Relaxed structures: NaNb0.5Sb0.5O3/KTa0.5Nb0.5O3 on SrTiO3(001)

Each layer is strained to the substrate's lattice, and an alloy is one ordered cell. In a superlattice, the layers' middles were held while the interfaces relaxed.

Bulk NaNb0.5Sb0.5O3, strained in its (001) plane, started from a⁻a⁻c⁻ tilts (NaNb0.5Sb0.5O3), relaxed in r2SCAN:
{"group": "P-1", "cell": {"a": 5.479, "b": 5.479, "c": 5.487, "alpha": 90.85, "beta": 119.51, "gamma": 119.46}, "sites": [["Na", "2i", 0.4908, 0.7409, 0.2498], ["Nb", "1a", 0, 0, 0], ["O", "2i", 0.0211, 0.7193, 0.2199], ["O", "2i", 0.0793, 0.8287, 0.7498], ["O", "2i", 0.4994, 0.6981, 0.7196], ["Sb", "1g", 0, 0.5, 0.5]]}

A superlattice of the two layers (11 K, 13 Na, 11 Nb, 72 O, 7 Sb and 6 Ta atoms), relaxed in r2SCAN:
120
Lattice="5.524 0 0 0 5.524 0 -0.0052 0 47.211" pbc="T T T"
Ta 5.504 0.001 0.016
Sb 2.771 2.764 0.037
O 4.075 1.308 0.146
O 4.227 4.062 0.147
K 5.522 2.747 2.043
O 2.674 2.76 2.029
O 0.083 5.521 2.027
K 2.765 5.511 2.04
O 4.143 1.377 4.011
Ta 2.762 2.755 4.039
O 4.138 4.144 4.011
Nb 0.011 5.517 4.029
O 1.38 1.374 4.071
O 1.374 4.134 4.071
K 0 2.759 6.046
O 2.776 2.76 6.032
K 2.764 5.521 6.046
O 5.511 5.522 6.056
Ta 0 0 8.055
O 1.382 1.383 8.055
O 4.141 1.381 8.055
Nb 2.762 2.762 8.055
O 1.383 4.143 8.055
O 4.143 4.141 8.055
O 0 0 10.063
K 2.762 0 10.069
K 0 2.762 10.069
O 2.762 2.762 10.075
Nb 0 0 12.083
O 1.38 1.381 12.083
O 4.144 1.379 12.083
Ta 2.762 2.762 12.083
O 1.381 4.145 12.083
O 4.145 4.143 12.083
O 0 0 14.102
K 2.762 0 14.096
K 0 2.762 14.096
O 2.762 2.762 14.09
Ta 0.001 0.001 16.11
O 1.382 1.385 16.094
O 4.141 1.385 16.119
Nb 2.757 2.764 16.098
O 1.383 4.142 16.089
O 4.139 4.143 16.115
K 2.76 0.006 18.114
O 2.718 2.77 18.127
K 5.52 2.768 18.109
O 0.038 5.517 18.1
O 4.164 1.395 20.038
Nb 5.5 0.022 20.126
Ta 2.755 2.78 20.115
O 4.153 4.143 20.072
O 1.414 1.351 20.184
O 1.4 4.158 20.205
O 5.336 0.023 22.106
Na 2.777 0.07 22.087
O 2.903 2.694 22.101
K 0.011 2.796 22.078
O 1.587 4.339 23.839
O 1.24 1.538 23.965
Nb 0.036 0.006 24.083
Sb 2.77 2.772 24.07
O 3.991 1.231 24.272
O 4.318 3.986 24.266
O 0.348 0.011 26.024
Na 0 2.66 26.016
O 2.432 2.865 26.005
Na 2.778 5.428 25.981
O 3.956 1.189 27.654
O 4.34 3.949 27.695
Nb 2.773 2.766 27.94
Sb -0.003 5.521 27.947
O 1.195 1.558 28.187
O 1.561 4.316 28.23
Na 2.733 0.133 29.867
O 3.161 2.68 29.87
Na 0.03 2.885 29.857
O 5.122 5.464 29.865
O 1.209 1.551 31.501
O 1.554 4.312 31.506
Nb -0.002 0 31.79
Sb 2.76 2.762 31.79
O 3.967 1.212 32.074
O 4.311 3.973 32.079
O 0.402 0.068 33.721
Na 5.493 2.634 33.72
O 2.356 2.83 33.714
Na 2.789 5.396 33.715
O 3.97 1.211 35.356
O 4.315 3.974 35.361
Sb -0.003 0 35.645
Nb 2.759 2.762 35.645
O 1.204 1.55 35.929
O 1.548 4.313 35.934
Na 2.73 0.128 37.575
O 3.163 2.694 37.576
Na 0.026 2.89 37.57
O 5.117 5.456 37.569
O 1.204 1.557 39.213
O 1.557 4.319 39.219
Nb 5.519 0.003 39.496
Sb 2.76 2.765 39.499
O 3.96 1.209 39.779
O 4.317 3.97 39.785
O 0.384 0.077 41.427
Na 5.497 2.641 41.434
O 2.373 2.836 41.423
Na 2.784 5.402 41.432
O 3.955 1.202 43.109
O 4.34 3.962 43.112
Sb 0.006 0.006 43.35
Nb 2.749 2.769 43.359
O 1.177 1.589 43.605
O 1.584 4.357 43.608
Na 2.761 0.085 45.303
O 3.052 2.723 45.299
Na 5.512 2.845 45.3
O 5.219 5.484 45.282
O 1.309 1.456 47.08
O 1.464 4.222 47.08
